Relaxed crystal structures

MgTeO3 (Pnma), relaxed in r2SCAN+U:
{"group": "Pnma", "cell": {"a": 5.999, "b": 7.641, "c": 5.292}, "sites": [["Mg", "4a", 0, 0, 0], ["Te", "4c", 0.009, 0.25, 0.4871], ["O", "4c", 0.4477, 0.25, 0.6604], ["O", "8d", 0.1814, 0.5672, 0.6413]]}

LuGaO3 (Pnma), relaxed in r2SCAN+U:
{"group": "Pnma", "cell": {"a": 5.498, "b": 7.494, "c": 5.176}, "sites": [["Lu", "4c", 0.0712, 0.25, 0.4793], ["Ga", "4a", 0, 0, 0], ["O", "4c", 0.4581, 0.25, 0.6173], ["O", "8d", 0.1938, 0.5594, 0.6911]]}
